Relaxed structures: amorphous SiO2/HfO2 with an oxide layer of 50% Ba and 50% Ge

Each slab has the added oxide between SiO2 below and HfO2 above. Learned potentials melted, quenched and relaxed it. DFT then relaxed only its middle, for up to 12 steps.

A slab (Ba4Ge4Hf24O108Si24), relaxed in r2SCAN:
164
Lattice="10.5 0 0 0 10.5 0 0 0 29" pbc="T T F"
O 4.413 2.258 5.031
O 3.94 5.146 5.081
O 2.058 3.404 5.22
O 4.41 7.723 5.335
O 5.436 10.142 5.422
O 2.868 0.084 5.492
O 1.858 6.798 5.49
O 9.622 7.086 5.539
Si 3.628 3.621 5.565
O 0.536 1.276 5.729
O 7.02 7.79 5.697
Si 4.308 0.776 5.78
Si 3.434 6.524 5.817
O 0.703 9.109 5.909
Si 5.616 8.594 5.986
Si 0.883 2.815 6.149
O 10.113 3.799 6.061
O 7.891 5.193 6.17
Si 0.564 7.515 6.167
Si 1.424 10.497 6.228
Si 8.194 6.815 6.291
Si 8.693 3.921 6.834
O 8.135 2.381 6.882
O 3.928 3.719 7.154
O 4.317 1.161 7.371
O 3.536 6.479 7.427
O 5.439 8.671 7.603
O 1.507 2.741 7.665
O 0.491 7.145 7.763
O 1.609 0.13 7.85
O 6.822 0.281 7.899
O 8.406 7.182 7.871
Si 4.563 2.6 8.108
Si 7.302 1.797 8.166
O 6.127 2.892 8.206
O 8.848 4.271 8.395
Si 1.221 1.483 8.652
Si 9.74 7.282 8.81
Si 6.03 9.64 8.753
O 10.181 1.649 8.96
Si 3.621 6.531 9.03
O 5.215 6.502 9.443
O 9.84 8.748 9.511
O 4.144 2.474 9.648
O 4.743 10.338 9.577
O 7.814 1.718 9.713
O 2.864 7.838 9.718
O 2.963 5.238 9.778
O 6.992 8.942 9.821
O 2.126 1.135 9.984
Si 8.769 4.7 9.95
O 9.643 6.099 9.96
Si 3.758 1.01 10.232
Si 9.306 1.818 10.288
O 7.228 4.95 10.395
O 9.423 3.398 10.816
Si 5.972 5.925 10.764
Si 9.967 9.361 11.02
O 9.78 0.523 11.178
Si 2.382 8.037 11.278
Si 3.097 5.131 11.424
Si 7.108 8.637 11.42
O 0.946 8.831 11.497
O 4.784 5.237 11.661
O 6.588 7.13 11.653
O 4.059 0.867 11.812
O 8.672 8.799 11.837
O 2.394 6.561 11.95
O 3.511 8.852 12.109
O 6.118 9.673 12.162
O 2.495 3.964 12.255
Si 4.571 9.999 12.527
O 8.604 5.153 13.513
Ba 0.329 3.741 13.671
O 4.524 10.167 14.131
Ba 5.113 5.11 14.438
O 5.496 7.603 14.946
O 7.478 9.837 15.033
Ge 8.655 5.853 15.065
Ge 5.914 10.489 15.198
O 5.674 1.733 15.343
O 0.415 1.769 15.354
O 8.812 7.577 15.42
Ba 3.282 8.267 15.832
O 9.947 5.009 15.924
O 3.018 5.733 15.908
O 7.099 5.697 16.004
Hf 6.93 7.9 16.212
O 3.057 2.882 16.336
O 2.503 0.287 16.649
Ge 1.524 1.921 16.645
Ba 9.613 10.231 16.621
Ge 4.709 2.317 16.664
O 5.568 9.729 16.762
O 5.303 3.907 16.912
O 1.008 3.537 17.581
Hf 2.752 4.855 17.594
Hf 9.816 4.864 17.929
O 6.032 7.224 17.92
O 8.122 3.736 17.964
Hf 6.486 5.14 18.101
O 7.945 8.98 18.098
O 7.832 1.095 18.2
O 0.904 1.22 18.233
O 4.696 1.36 18.154
O 1.151 6.038 18.235
O 8.372 6.246 18.241
O 4.359 5.607 18.58
O 3.767 8.837 18.648
Hf 2.494 10.343 18.622
Hf 6.393 10.304 18.625
O 0.98 9.069 18.791
O 2.865 3.495 19.414
Hf 8.103 2.469 19.623
O 6.217 3.664 19.615
Hf 4.695 7.349 19.648
O 9.917 3.836 19.744
Hf 1.078 7.376 19.748
Hf 7.881 7.613 19.654
Hf 0.932 2.568 19.765
Hf 4.592 2.594 19.878
O 6.227 8.876 20.015
O 2.833 1.043 20.224
O 6.263 1.17 20.247
O 6.446 6.26 20.218
O 9.793 1.34 20.284
O 2.84 6.68 20.329
O 9.764 6.818 20.264
O 1.066 2.402 21.889
O 4.568 2.4 21.887
O 8.068 2.4 21.887
O 8.072 7.65 21.894
O 1.067 7.653 21.896
O 4.566 7.651 21.891
O 1.069 5.127 22.089
O 4.568 5.126 22.087
O 8.071 5.125 22.087
O 1.069 10.375 22.086
O 4.57 10.374 22.084
O 8.073 10.373 22.086
Hf 2.819 0.989 22.372
Hf 6.322 0.988 22.371
Hf 9.82 0.989 22.373
Hf 2.819 6.241 22.379
Hf 6.32 6.239 22.378
Hf 9.819 6.241 22.38
Hf 1.068 3.653 23.475
Hf 4.569 3.651 23.472
Hf 8.069 3.651 23.473
Hf 1.069 8.906 23.479
Hf 4.57 8.904 23.475
Hf 8.071 8.903 23.477
O 2.821 2.358 23.842
O 6.319 2.359 23.84
O 9.816 2.357 23.845
O 6.317 7.611 23.846
O 2.818 4.799 23.902
O 6.319 4.799 23.9
O 9.819 4.798 23.902
O 2.825 7.61 23.851
O 9.817 7.608 23.855
O 9.822 10.05 23.902
O 2.819 10.052 23.899
O 6.321 10.051 23.898

A slab (Ba4Ge4Hf24O108Si24), relaxed in r2SCAN:
164
Lattice="10.5 0 0 0 10.5 0 0 0 29" pbc="T T F"
O 0.461 9.756 5.069
O 0.655 1.933 5.175
O 9.621 7.134 5.264
O 3.019 0.403 5.502
O 9.746 4.379 5.568
Si 1.363 0.512 5.678
Si 9.87 8.713 5.763
O 8.379 9.39 5.753
Si 10.28 2.947 6.159
Si 9.252 5.818 6.212
O 5.738 10.232 6.182
O 7.651 5.815 6.617
O 3.642 8.702 6.62
Si 4.124 10.233 6.559
O 8.962 2.128 6.697
O 4.944 6.432 6.696
Si 7.14 9.61 6.81
O 2.16 6.698 7.159
O 0.056 8.493 7.215
O 1.25 0.537 7.295
Si 3.674 7.267 7.331
Si 6.43 6.566 7.41
O 0.745 3.134 7.475
O 6.796 8.162 7.473
O 10.139 5.967 7.568
Si 0.728 7.141 7.811
O 7.773 0.113 7.923
O 4.055 0.388 8.053
Si 8.644 1.46 8.149
Si 0.999 1.764 8.331
O 10.063 1.25 8.918
O 6.143 5.999 8.932
O 3.961 7.389 8.926
O 7.891 2.414 9.232
Si 3.701 1.268 9.416
O 2.106 1.604 9.449
O 0.662 7.315 9.417
O 4.22 2.851 9.584
Si 5.053 6.645 9.873
O 1.927 4.249 10.302
Si 3.532 3.976 10.55
O 4.225 5.439 10.525
O 4.084 0.453 10.743
Si 8.443 2.742 10.74
O 9.959 3.354 10.694
O 8.61 7.405 10.71
Si 10.243 7.263 10.764
O 5.85 7.564 10.909
O 7.46 3.86 11.341
Si 0.619 4.261 11.303
O 0.136 5.815 11.447
Si 7.302 7.984 11.542
O 7.312 9.606 11.499
O 0.35 8.507 11.596
O 8.51 1.398 11.671
O 3.633 3.709 12.13
Si 3.446 0.114 12.246
O 2.795 9.187 12.309
Si 8.093 0.098 12.521
O 2.517 1.435 12.623
Ba 2.73 6.693 12.622
O 1.16 3.742 12.78
O 5.862 2.669 12.924
Si 7.001 3.865 12.927
Si 2.597 2.956 13.124
O 7.334 7.503 13.093
Si 0.275 9.025 13.148
O 6.156 5.216 13.18
O 9.261 9.683 13.181
O 4.63 0.152 13.398
O 4.754 7.352 13.726
O 7.236 0.438 13.887
O 8.211 3.59 13.875
Si 6.153 6.641 13.932
O 0.491 7.562 13.871
Ge 5.733 1.364 14.008
O 1.056 10.177 13.979
O 3.042 3.261 14.644
O 6.552 6.791 15.494
Ba 3.812 8.857 15.514
O 5.219 1.781 15.63
Ba 8.041 8.855 15.636
Ge 0.58 7.204 15.683
Ge 0.691 10.487 15.72
Ba 9.699 3.532 15.76
O 2.209 6.633 15.879
Ge 4.269 3.343 15.993
O 5.526 4.514 15.982
O 9.678 6.273 16.046
O 0.081 8.853 16.024
O 9.733 0.857 16.087
O 2.296 0.504 16.175
O 3.344 3.973 17.371
Hf 6.213 5.856 17.375
O 7.979 4.744 17.641
O 4.83 9.637 17.662
O 4.35 6.867 17.809
O 0.672 4.84 17.857
O 7.749 7.301 17.882
O 7.745 10.044 17.876
O 7.726 2.046 17.951
O 0.689 2.146 17.993
O 0.783 7.333 17.981
O 0.691 10.163 18.035
O 4.273 1.758 18.059
Hf 2.438 5.994 18.074
Hf 2.373 0.872 18.24
Hf 9.493 6.074 18.229
Hf 9.453 0.793 18.314
Hf 6.043 0.684 18.371
O 5.816 4.524 18.972
Hf 4.412 8.467 19.348
Hf 4.181 3.365 19.389
Hf 7.687 3.488 19.353
O 2.693 9.789 19.434
Hf 0.724 3.53 19.458
Hf 7.731 8.639 19.468
Hf 0.806 8.722 19.458
O 2.564 4.649 19.625
O 9.436 4.615 19.689
O 9.47 9.822 19.726
O 2.571 7.305 19.787
O 2.446 2.111 19.895
O 6.006 2.139 19.91
O 9.469 2.107 19.892
O 6.049 7.332 19.895
O 9.507 7.331 19.872
O 6.038 9.883 19.851
O 4.258 3.24 21.549
O 7.759 3.241 21.549
O 0.763 8.492 21.545
O 4.261 8.491 21.547
O 7.763 8.492 21.546
O 0.76 3.239 21.552
O 0.76 0.712 21.745
O 4.26 0.713 21.742
O 7.762 0.716 21.744
O 0.757 5.964 21.746
O 4.261 5.964 21.745
O 7.758 5.964 21.744
Hf 2.51 1.828 22.033
Hf 6.011 1.828 22.031
Hf 9.512 1.829 22.035
Hf 2.509 7.077 22.029
Hf 6.01 7.079 22.03
Hf 9.508 7.078 22.032
Hf 0.759 4.492 23.136
Hf 4.259 4.491 23.134
Hf 7.757 4.491 23.134
Hf 0.76 9.739 23.133
Hf 4.26 9.742 23.131
Hf 7.761 9.742 23.131
O 2.51 3.196 23.506
O 6.009 3.195 23.504
O 9.511 3.197 23.506
O 2.509 8.446 23.5
O 6.012 8.447 23.502
O 9.51 8.447 23.503
O 2.51 0.387 23.559
O 6.009 0.388 23.556
O 9.509 0.388 23.561
O 2.509 5.637 23.557
O 6.009 5.638 23.558
O 9.506 5.637 23.56

A slab (Ba4Ge4Hf24O108Si24), relaxed in r2SCAN:
164
Lattice="10.5 0 0 0 10.5 0 0 0 30" pbc="T T F"
O 3.448 8.718 5.421
O 0.634 7.739 5.576
O 6.03 9.548 5.551
O 8.596 8.468 5.91
O 4.009 0.845 6.018
Si 2.166 7.961 6.147
Si 4.506 9.771 6.133
O 7.993 0.663 6.183
O 9.42 3.087 6.301
Si 7.485 9.611 6.324
O 9.349 5.873 6.393
O 2.666 6.396 6.373
O 3.148 3.468 6.485
Si 9.773 7.464 6.465
O 10.472 0.589 6.567
Si 9.185 1.55 6.861
Si 3.411 1.947 7.08
Si 9.834 4.478 7.106
Si 2.521 4.906 7.081
O 0.948 4.583 7.255
O 1.863 9.152 7.261
Si 1.078 0.036 7.623
O 2.069 1.305 7.738
O 4.611 9.432 7.73
O 7.209 9.273 7.887
O 10.144 7.732 8.042
O 4.399 2.02 8.378
O 3.348 5.159 8.439
O 8.902 1.745 8.461
O 9.188 4.302 8.595
Si 5.838 8.989 8.685
O 0.243 10.16 8.963
O 5.655 7.423 9.073
Si 10.076 8.787 9.419
Si 9.235 2.625 9.758
O 0.396 2.468 9.917
O 6.196 10.106 9.886
Si 4.119 2.094 9.983
Si 2.914 4.968 9.978
O 8.638 9.296 10.007
Ba 8.411 6.117 10.191
O 3.38 3.485 10.365
O 1.325 4.975 10.351
Si 7.653 0.028 10.557
O 8.228 1.562 10.627
Si 5.125 6.886 10.602
O 3.66 6.182 10.681
O 0.165 7.958 10.687
O 3.253 0.901 10.763
Si 0.535 3.697 10.976
O 9.359 3.798 11.072
O 5.285 1.998 11.177
O 6.254 6.006 11.224
O 4.762 8.335 11.299
Si 4.186 1.164 12.124
O 7.529 10.275 12.16
Si 10.498 7.537 12.324
O 1.079 3.282 12.432
O 9.948 6.052 12.382
Si 4.999 8.778 12.834
O 4.765 10.394 12.917
O 9.288 8.492 12.956
O 1.399 7.803 13.081
O 3.397 2.128 13.176
Si 7.871 9.174 13.267
O 6.497 8.261 13.362
Si 2.268 3.228 13.573
O 2.824 4.779 13.772
Ba 9.062 4.042 13.853
O 4 8.054 13.868
Si 2.416 8.156 14.334
O 9.49 1.654 14.621
O 7.812 9.766 14.788
O 1.569 3.047 15.001
O 2.156 9.571 14.96
Ge 2.06 5.272 15.296
Ge 8.201 0.871 15.439
O 0.262 5.531 15.392
O 2.442 6.968 15.468
O 6.696 1.759 15.637
Ba 0.922 0.806 16.035
Ba 6.079 8.319 16.457
O 8.473 4.479 16.623
O 2.749 4.633 16.808
O 5.136 3.461 16.916
Ge 9.813 5.692 16.867
O 8.843 0.433 16.995
Si 5.833 2.014 17.008
O 8.697 7.11 17.021
O 4.801 0.793 17.27
O 0.045 4.18 17.816
Ge 1.74 3.835 17.988
O 4.413 6.436 18.014
O 6.966 2.15 18.291
O 1.841 2.15 18.441
O 0.334 6.601 18.386
Hf 8.473 3.73 18.541
Hf 4.624 4.475 18.526
O 7.577 9.093 18.641
O 6.55 4.974 18.711
O 4.959 9.227 18.835
O 2.458 9.323 18.766
O 10.177 9.317 18.892
Hf 8.773 0.293 18.981
O 9.663 2.122 19.018
Hf 9.004 7.59 18.994
Hf 3.739 0.506 19.076
O 4.448 2.425 19.278
Hf 3.653 7.699 19.263
O 2.449 4.723 19.372
O 8.903 5.502 19.551
Hf 0.737 5.827 20.202
Hf 0.738 2.054 20.343
Hf 6.323 9.135 20.345
Hf 1.089 9.252 20.343
O 7.361 0.474 20.418
Hf 6.136 2.204 20.391
O 2.159 0.583 20.498
O 7.727 3.488 20.549
O 2.109 7.384 20.497
O 7.476 7.42 20.472
Hf 7.012 5.418 20.616
O 4.899 0.394 20.794
O 10.131 0.412 20.832
O 0.151 3.939 20.829
O 5.207 4.207 20.77
O 4.889 7.574 20.833
O 10.158 7.551 20.824
O 0.877 2.231 22.485
O 6.127 2.221 22.486
O 0.88 5.72 22.48
O 6.129 5.724 22.483
O 0.879 9.223 22.484
O 6.13 9.217 22.485
O 3.602 2.221 22.679
O 8.85 2.226 22.676
O 3.604 5.721 22.676
O 8.853 5.723 22.673
O 3.603 9.22 22.676
O 8.855 9.226 22.679
Hf 4.718 0.47 22.97
Hf 9.968 0.477 22.969
Hf 4.719 3.972 22.969
Hf 9.97 3.975 22.966
Hf 4.722 7.47 22.969
Hf 9.971 7.472 22.964
Hf 2.134 2.223 24.067
Hf 7.384 2.223 24.069
Hf 2.135 5.72 24.065
Hf 7.387 5.721 24.066
Hf 2.135 9.22 24.067
Hf 7.385 9.221 24.068
O 0.841 0.478 24.438
O 6.09 0.472 24.439
O 0.842 3.978 24.442
O 6.093 3.975 24.439
O 0.843 7.472 24.436
O 6.094 7.473 24.443
O 3.281 0.469 24.492
O 8.531 0.474 24.494
O 3.284 3.971 24.493
O 8.534 3.973 24.492
O 3.284 7.47 24.493
O 8.535 7.471 24.489

A slab (Ba4Ge4Hf24O108Si24), relaxed in r2SCAN:
164
Lattice="10.5 0 0 0 10.5 0 0 0 29" pbc="T T F"
O 0.962 0.732 5.241
O 6.463 9.793 5.188
O 8.982 10.395 5.249
O 8.366 7.775 5.426
O 3.79 0.089 5.47
O 9.45 2.54 5.49
O 7.145 3.904 5.569
Si 9.97 1.032 5.849
O 9.337 5.275 5.799
Si 7.912 9.303 5.767
O 4.889 5.607 5.872
O 4.597 8.189 5.916
Si 5.062 9.721 6.026
Si 2.286 0.317 6.106
O 4.737 3.018 6.112
Si 8.681 3.822 6.137
Si 5.747 4.28 6.303
Si 9.066 6.73 6.481
Si 4.341 6.861 6.777
O 0.046 7.358 6.811
O 1.889 9.407 6.817
O 2.49 1.681 6.979
O 2.732 6.909 7.122
Si 3.699 2.698 7.302
Si 1.471 7.931 7.375
O 7.829 9.237 7.401
O 9.979 0.842 7.465
O 5.452 10.163 7.565
O 8.011 6.479 7.74
O 8.748 3.639 7.756
O 3.157 4.156 7.842
O 6.177 4.528 7.854
O 5.326 6.929 8.086
O 4.516 2.015 8.521
O 0.675 4.201 8.481
Si 6.609 5.971 8.461
Si 6.807 9.943 8.455
O 7.748 0.692 8.942
O 1.17 8.032 8.939
Si 9.38 0.754 8.968
Si 9.743 3.662 9.017
Si 2.143 4.114 9.178
O 9.794 2.166 9.679
O 9.946 9.938 9.754
O 2.477 2.683 9.923
O 6.158 9.403 9.864
Si 4.022 2.148 10.029
O 7.063 6.107 10.003
O 9.277 4.712 10.131
Si 0.185 8.508 10.11
O 2.208 5.163 10.412
O 9.473 7.418 10.425
O 4.095 0.667 10.607
Si 8.566 6.044 10.683
O 4.959 3.219 10.804
Si 5.014 9.889 10.963
O 3.945 8.722 11.202
O 1.214 8.719 11.317
Si 2.285 5.298 12.075
Si 2.621 8.37 12.085
O 8.351 5.87 12.248
O 2.813 6.792 12.302
O 5.819 10.301 12.293
Si 4.924 3.658 12.376
O 3.4 4.216 12.638
O 5.974 4.807 12.741
O 0.878 5.082 12.859
Ba 8.319 8.952 12.901
O 5.117 2.279 13.219
Si 6.032 0.932 13.502
Si 7.337 5.399 13.49
O 2.578 9.208 13.475
O 10.413 10.473 13.513
O 7.627 1.117 13.568
Ba 10.173 2.502 13.689
O 0.215 7.77 13.677
O 7.11 6.82 14.204
O 7.978 4.12 14.26
Ge 0.917 9.313 14.251
Ge 0.621 6.207 14.453
O 5.691 0.225 14.902
O 2.154 6.025 15.127
O 9.668 5.942 15.343
O 8.154 9.144 15.421
Ba 3.214 3.783 15.64
Hf 7.625 0.579 15.792
O 8.942 2.126 15.822
O 1.152 2.403 15.87
O 1.212 9.275 15.944
Ge 7.851 3.693 16.106
Hf 8.091 7.171 16.112
O 6.453 2.547 16.183
Ba 3.994 9.085 16.209
O 7.081 5.304 16.406
O 9.067 3.813 17.542
Hf 0.212 2.383 17.571
O 9.402 7.7 17.601
O 7.186 0.517 17.687
O 4.36 0.719 17.693
O 4.196 7.026 17.677
O 6.866 7.49 17.659
O 9.961 0.421 17.776
O 4.199 4.014 17.866
Hf 0.394 9.081 17.876
O 1.269 4.218 17.992
Hf 5.836 2.058 18.197
Hf 5.792 5.762 18.214
O 1.378 7.222 18.219
O 6.56 3.898 18.436
O 2.239 9.435 18.561
Ge 0.81 5.695 18.806
O 1.986 1.974 18.894
Hf 3.336 0.413 19.36
Hf 8.495 0.423 19.384
Hf 3.013 3.738 19.386
Hf 3.272 7.438 19.366
Hf 8.258 7.655 19.377
Hf 8.256 3.889 19.477
O 7.351 5.85 19.598
O 7.254 2.009 19.712
O 9.784 2.333 19.721
O 9.844 5.649 19.737
O 7.376 9.322 19.724
O 9.965 9.155 19.765
O 4.481 2.208 19.86
O 2.164 5.594 19.93
O 4.646 5.843 19.893
O 4.36 9.151 19.883
O 3.434 0.458 21.506
O 8.687 0.464 21.492
O 3.435 3.947 21.513
O 8.688 3.96 21.492
O 3.437 7.446 21.506
O 8.69 7.457 21.49
O 0.712 0.46 21.702
O 5.958 0.46 21.69
O 0.713 3.958 21.705
O 5.96 3.958 21.696
O 0.716 7.46 21.697
O 5.961 7.456 21.686
Hf 4.84 2.208 21.992
Hf 10.097 2.21 21.984
Hf 4.843 5.706 21.991
Hf 10.098 5.71 21.98
Hf 4.844 9.206 21.983
Hf 10.099 9.21 21.981
Hf 2.18 0.456 23.093
Hf 7.428 0.46 23.075
Hf 2.178 3.955 23.097
Hf 7.432 3.96 23.077
Hf 2.18 7.455 23.091
Hf 7.431 7.459 23.072
O 8.719 2.213 23.449
O 8.72 5.713 23.444
O 8.719 9.21 23.442
O 1.028 2.207 23.521
O 3.471 2.2 23.47
O 6.279 2.209 23.511
O 1.027 5.71 23.517
O 3.47 5.704 23.465
O 6.28 5.713 23.511
O 1.029 9.207 23.518
O 3.471 9.201 23.454
O 6.28 9.21 23.505

A slab (Ba4Ge4Hf24O108Si24), relaxed in r2SCAN:
164
Lattice="10.5 0 0 0 10.5 0 0 0 29" pbc="T T F"
O 3.967 4.629 5.109
O 3.258 1.998 5.344
O 1.226 3.705 5.4
O 4.621 7.228 5.442
Si 2.859 3.557 5.704
O 6.643 5.344 5.772
Si 5.016 5.669 5.856
O 6.356 9.007 6.106
O 9.648 1.973 6.172
O 9.304 4.615 6.152
O 8.404 7.239 6.21
O 3.869 9.921 6.161
O 8.76 9.915 6.333
Si 10.417 3.417 6.383
Si 4.815 8.59 6.376
Si 8.084 5.656 6.537
Si 3.644 0.997 6.591
Si 7.81 8.662 6.738
Si 8.967 0.831 7.121
O 5.014 1.647 7.179
O 2.965 3.715 7.315
O 4.716 5.544 7.434
O 2.458 1.23 7.733
O 7.546 1.38 7.679
O 0.539 3.223 7.901
O 4.599 8.04 7.905
O 2.336 6.853 8.089
O 8.011 5.58 8.165
Si 6.07 1.26 8.326
Si 2.073 2.758 8.267
Si 3.93 6.607 8.331
O 9.85 0.458 8.415
O 7.625 8.585 8.371
O 5.637 10.237 8.695
O 10.43 6.488 8.889
O 0.984 8.976 8.981
Si 1.243 7.347 9.246
Si 9.079 5.798 9.364
Si 6.808 9.447 9.496
O 6.147 2.267 9.573
Si 0.037 10.103 9.619
O 2.272 2.869 9.864
O 4.301 6.295 9.908
O 9.428 4.433 10.123
O 1.027 0.652 10.329
O 7.405 0.19 10.397
O 8.394 6.805 10.387
O 6.245 8.392 10.578
O 1.746 7.227 10.721
O 9.688 9.433 10.847
Si 6.972 1.709 10.883
Si 1.492 2.02 11.02
Ba 3.301 9.039 11.175
O 8.237 2.563 11.344
Si 7.23 7.286 11.323
Si 9.41 3.662 11.531
Si 4.626 5.903 11.494
O 0.308 2.845 11.706
O 4.462 4.282 11.726
O 6.255 6.113 11.756
O 5.805 1.855 11.987
O 2.454 1.439 12.16
Si 9.16 9.342 12.415
O 7.998 8.114 12.485
O 3.924 6.863 12.559
Si 5.193 3.197 12.698
O 9.271 4.66 12.783
O 8.495 0.132 13.018
O 4.205 10.349 13.316
Si 3.337 1.165 13.485
O 6.42 3.85 13.483
O 10.312 8.816 13.468
O 4.099 2.582 13.73
Ba 6.336 9.114 14.302
Si 9.501 4.971 14.405
O 10.44 6.325 14.631
O 2.343 0.887 14.795
O 8.039 5.553 14.935
Ge 6.532 4.678 15.023
Ba 9.799 1.177 15.077
O 10.155 3.715 15.112
Ba 2.859 6.586 15.054
Ge 10.021 8.008 15.055
O 7.272 0.603 15.47
O 5.06 5.373 15.495
O 8.506 8.473 15.807
O 7.133 3.287 16.016
O 0.928 8.528 15.964
O 4.225 9.198 16.035
Ge 3.36 0.223 16.075
O 4.536 1.576 16.284
Ge 6.299 1.701 16.257
O 2.403 10.432 17.512
O 2.65 4.936 17.739
O 9.728 10.088 17.747
O 6.223 7.434 17.818
O 6.319 9.935 17.83
O 9.733 2.305 17.854
O 2.608 2.47 17.95
O 9.678 4.804 17.886
O 9.792 7.544 17.948
O 2.775 7.722 17.906
O 6.417 2.074 17.984
O 6.156 4.609 18.048
Hf 0.923 8.844 18.042
Hf 8.082 8.792 17.986
Hf 4.653 8.717 18.085
Hf 8.006 3.622 18.249
Hf 0.9 3.676 18.234
Hf 4.308 3.722 18.265
Hf 9.733 0.921 19.36
Hf 2.667 1.026 19.369
Hf 6.221 6.163 19.411
Hf 9.703 6.207 19.42
Hf 2.67 6.304 19.38
O 4.372 10.306 19.389
Hf 6.265 0.747 19.47
O 1.011 10.321 19.567
O 8.036 10.253 19.599
O 0.978 5.075 19.667
O 4.341 5.09 19.684
O 7.972 5.056 19.697
O 0.924 2.378 19.85
O 4.459 2.359 19.802
O 0.992 7.612 19.824
O 4.521 7.584 19.837
O 7.95 7.586 19.772
O 8.006 2.333 19.86
O 2.721 1.208 21.517
O 6.218 1.21 21.516
O 9.716 1.207 21.513
O 2.72 6.458 21.516
O 6.214 6.458 21.517
O 9.719 6.457 21.513
O 2.722 3.735 21.708
O 6.215 3.736 21.71
O 9.72 3.733 21.708
O 2.721 8.984 21.709
O 6.217 8.986 21.707
O 9.719 8.985 21.708
Hf 0.971 2.619 21.996
Hf 4.468 2.618 22
Hf 7.968 2.619 21.997
Hf 0.969 7.87 21.994
Hf 4.469 7.868 21.998
Hf 7.968 7.87 21.997
Hf 2.721 5.204 23.099
Hf 6.218 5.204 23.101
Hf 9.72 5.205 23.096
Hf 2.721 10.454 23.1
Hf 6.219 10.455 23.099
Hf 9.72 10.457 23.097
O 4.473 1.248 23.476
O 7.971 1.249 23.472
O 0.965 1.25 23.47
O 0.972 4.057 23.523
O 4.467 4.054 23.531
O 7.968 4.055 23.523
O 0.966 6.499 23.466
O 4.469 6.497 23.474
O 7.971 6.496 23.467
O 0.972 9.309 23.521
O 4.47 9.306 23.527
O 7.968 9.307 23.523

A slab (Ba4Ge4Hf24O108Si24), relaxed in r2SCAN:
164
Lattice="10.5 0 0 0 10.5 0 0 0 30" pbc="T T F"
O 2.502 4.258 5.326
O 5.231 5.897 5.548
O 10.445 3.09 5.745
Si 3.899 4.96 5.976
O 7.493 2.953 6.17
O 7.966 6.501 6.205
Si 1.437 3.488 6.339
O 4.702 3.563 6.303
Si 9.06 3.06 6.685
Si 6.396 6.218 6.692
O 0.376 6.528 6.718
O 3.147 6.063 6.948
O 2.119 2.193 7.003
Si 6.14 3.351 7.053
Si 9.309 6.097 7.088
O 9.16 4.525 7.329
O 5.918 7.503 7.548
O 6.425 4.864 7.63
Si 1.668 5.991 7.639
O 9.197 1.808 7.718
O 1.319 4.409 7.699
O 5.834 2.175 8.122
O 5.696 10.062 8.287
O 3.481 0.656 8.368
O 9.209 6.753 8.536
Si 2.323 1.757 8.556
Si 6.169 8.598 8.708
Si 5.029 0.92 8.787
O 7.749 8.847 8.899
O 0.892 1.212 9.077
O 1.892 6.64 9.118
Si 9.854 1.72 9.201
O 2.941 2.827 9.635
Si 8.815 7.876 9.553
O 10.129 3.214 9.892
O 10.035 8.741 10.095
O 8.897 0.922 10.174
O 5.706 8.059 10.195
O 4.976 1.343 10.364
Si 1.652 6.421 10.719
O 8.121 7.035 10.728
Si 3.752 2.296 10.943
O 0.371 5.475 10.892
O 5.997 5.644 11.161
Si 6.598 7.146 11.23
Si 10.213 4.038 11.265
O 2.987 5.988 11.561
O 1.372 7.781 11.558
Si 0.133 8.798 11.578
O 4.462 3.502 11.704
O 2.707 1.552 11.909
O 0.758 10.241 11.86
Ba 7.268 1.174 11.954
O 8.761 4.028 11.959
Si 5.468 4.61 12.274
O 0.715 3.518 12.486
O 5.18 10.378 12.54
O 6.886 7.722 12.74
O 9.552 8.408 12.739
Si 1.769 0.587 12.777
O 6.648 3.766 12.984
Si 3.459 6.503 13.041
O 3.983 8.011 13.186
O 4.768 5.574 13.373
O 8.657 5.921 13.537
Si 8.354 7.517 13.513
Si 4.267 9.597 13.532
Si 8.169 4.338 13.558
O 2.695 10.145 13.695
O 0.69 1.306 13.796
Si 0.354 2.92 13.945
O 9.247 3.18 14.248
O 2.378 6.091 14.21
O 8.329 8.14 14.974
O 4.948 9.747 15.048
O 7.346 4.517 15.145
O 1.157 3.339 15.265
O 4.026 4.03 15.328
Ba 0.008 9.592 15.523
O 6.144 2.12 15.695
Ge 5.804 3.881 15.709
Ge 3.095 5.52 15.719
Ge 5.075 0.702 16.076
O 3.534 1.443 16.104
O 3.712 7.078 16.329
Ba 6.387 7.752 16.575
Hf 2.347 2.765 16.848
O 8.812 0.096 17.033
O 2.188 4.91 17.067
O 5.612 4.974 17.068
Ba 8.947 2.747 17.154
O 2.066 9.426 17.153
O 1.114 1.419 17.49
O 5.718 10.414 17.452
Ge 2.846 7.979 17.6
O 1.748 7.041 18.598
O 3.392 3.299 18.729
O 6.826 3.172 18.782
O 4.125 8.357 18.763
O 0.376 3.82 18.862
O 7.163 8.632 18.907
O 0.025 9.054 18.889
Hf 8.724 10.031 18.873
Hf 1.447 0.075 18.951
Hf 5.388 4.587 19.043
O 3.491 0.491 19.141
Hf 1.965 5.022 19.294
Hf 5.357 10.098 19.434
O 9.925 1.097 19.458
O 6.454 6.044 19.65
O 7.239 0.576 19.71
O 3.835 5.763 19.695
O 9.133 6.523 20.143
Hf 3.484 2.119 20.506
Hf 0.102 2.658 20.493
Hf 7.425 7.46 20.527
Hf 0.148 7.709 20.475
O 1.652 1.252 20.618
Hf 6.943 2.328 20.565
Hf 3.4 7.531 20.577
O 5.199 1.089 20.848
O 1.933 8.958 20.842
O 5.27 3.609 20.921
O 1.627 6.331 20.89
O 8.75 3.31 20.997
O 1.939 3.713 20.98
O 5.282 8.661 20.977
O 8.914 8.964 21.007
O 0.076 2.467 22.641
O 3.573 2.467 22.641
O 7.075 2.469 22.64
O 0.077 7.717 22.643
O 3.575 7.717 22.644
O 7.079 7.718 22.643
O 0.082 4.994 22.837
O 3.58 4.993 22.837
O 7.081 4.996 22.835
O 0.08 10.243 22.837
O 3.579 10.243 22.837
O 7.08 10.244 22.834
Hf 1.83 3.879 23.127
Hf 5.33 3.88 23.125
Hf 8.83 3.881 23.125
Hf 1.829 9.129 23.128
Hf 5.329 9.131 23.126
Hf 8.829 9.13 23.127
Hf 0.08 1.216 24.225
Hf 3.58 1.216 24.225
Hf 7.081 1.216 24.223
Hf 0.082 6.465 24.227
Hf 3.582 6.464 24.227
Hf 7.082 6.465 24.226
O 5.332 0.069 24.65
O 1.826 2.509 24.6
O 5.327 2.51 24.596
O 8.827 2.51 24.596
O 1.827 7.758 24.602
O 5.328 7.76 24.599
O 8.83 7.76 24.6
O 1.831 0.067 24.651
O 8.83 0.068 24.651
O 1.833 5.317 24.652
O 5.333 5.318 24.651
O 8.831 5.318 24.651
